Relaxed structures from a DFT study of Cl on S's site next to a vacancy of S in WS2 (P63/mmc); 2H polytype, at the measured lattice

They can include metastable forms, forms that only their symmetry keeps from distorting, and reference structures, such as a clean host or a free molecule. Many lattices were held, and may come from another functional. Learned potentials proposed many of the starting structures, and made any amorphous part.

A supercell with the defect (1 Cl, 78 S and 40 W atoms, charge +1), relaxed in r2SCAN:
119
Lattice="6.306 -10.9223 0 3.153 0 12.323 -11.0355 -8.1917 0" pbc="T T T"
S -3.155 -18.202 1.512
S -4.731 -15.473 1.516
S -1.578 -15.473 1.514
S -6.308 -12.744 1.515
S -3.155 -12.744 1.513
S 0 -12.743 1.516
S 3.151 -12.744 1.523
S -7.883 -10.014 1.511
S -4.731 -10.013 1.512
S -1.578 -10.013 1.513
S 1.575 -10.012 1.517
S 4.728 -10.011 1.522
S -6.307 -7.282 1.512
S -3.154 -7.282 1.514
S -0.001 -7.282 1.515
S 3.151 -7.282 1.517
S -4.73 -4.551 1.516
S -1.578 -4.552 1.517
S 1.575 -4.552 1.516
S -0.002 -1.822 1.519
W -4.728 -17.294 3.083
W -1.577 -17.295 3.079
W -6.307 -14.563 3.083
W -3.153 -14.564 3.081
W -0.001 -14.564 3.081
W -7.884 -11.831 3.081
W -4.731 -11.833 3.08
W -1.578 -11.833 3.08
W 1.575 -11.832 3.085
W 4.73 -11.833 3.088
W -9.458 -9.101 3.077
W -6.308 -9.103 3.079
W -3.155 -9.102 3.079
W -0.001 -9.102 3.082
W 3.151 -9.101 3.085
W -4.731 -6.373 3.08
W -1.577 -6.372 3.082
W 1.575 -6.371 3.083
W -3.153 -3.643 3.085
W 0 -3.641 3.084
S -3.152 -18.208 4.647
S -4.729 -15.474 4.649
S -1.577 -15.476 4.647
S -6.308 -12.741 4.648
S -3.154 -12.743 4.646
S -0.002 -12.744 4.648
S -7.886 -10.009 4.646
S -4.732 -10.012 4.646
S -1.579 -10.013 4.646
S -6.308 -7.284 4.646
S -3.154 -7.283 4.647
S -0.001 -7.282 4.649
S -4.731 -4.554 4.648
S 1.577 -4.55 4.649
S 0.006 -1.818 4.649
S 3.153 -12.744 4.652
S 1.574 -10.012 4.65
S 4.731 -10.011 4.651
S 3.152 -7.28 4.65
S -1.576 -4.552 4.651
S -3.15 -14.576 7.649
S -4.734 -11.829 7.649
S -1.568 -11.833 7.646
S -1.628 -17.374 7.685
S -0.003 -14.581 7.651
S 3.163 -14.565 7.657
S 1.602 -11.834 7.655
S 4.829 -11.843 7.691
S 6.363 -9.177 7.688
S -6.395 -9.113 7.686
S -3.164 -9.1 7.652
S 0.015 -9.095 7.658
S 3.188 -9.111 7.674
S -4.754 -6.39 7.666
S -1.567 -6.358 7.66
S 4.736 -6.371 7.658
S 1.589 -6.342 7.675
S 0.045 -3.558 7.692
S 3.121 -3.56 7.689
W -1.583 -15.49 9.221
W 1.574 -15.48 9.22
W -3.148 -12.745 9.211
W 0.009 -12.749 9.212
W 3.176 -12.748 9.226
W -4.741 -10.015 9.222
W -1.573 -10.011 9.213
W 1.591 -10.015 9.224
W -6.337 -7.304 9.246
W -3.154 -7.282 9.22
W 0.008 -7.273 9.226
W 3.168 -7.277 9.229
W 6.319 -7.291 9.224
W -1.566 -4.537 9.229
W 4.732 -4.541 9.224
W 7.887 -10.086 9.287
W 4.77 -10.031 9.251
W 1.585 -4.514 9.252
W 0.07 -1.785 9.292
W 3.096 -1.786 9.289
S -1.594 -17.293 10.814
S -3.146 -14.56 10.783
S -0.002 -14.567 10.781
S 3.152 -14.568 10.788
S 4.746 -11.853 10.818
S -4.718 -11.835 10.783
S -1.569 -11.835 10.776
S 1.585 -11.84 10.783
S -6.309 -9.124 10.815
S -3.151 -9.106 10.782
S 0.006 -9.103 10.784
S 3.167 -9.104 10.795
S 6.336 -9.098 10.816
S -4.733 -6.377 10.791
S -1.575 -6.368 10.788
S 1.586 -6.365 10.796
S 4.745 -6.367 10.788
S -0.006 -3.623 10.819
S 3.176 -3.624 10.817
Cl 1.584 -0.909 10.978
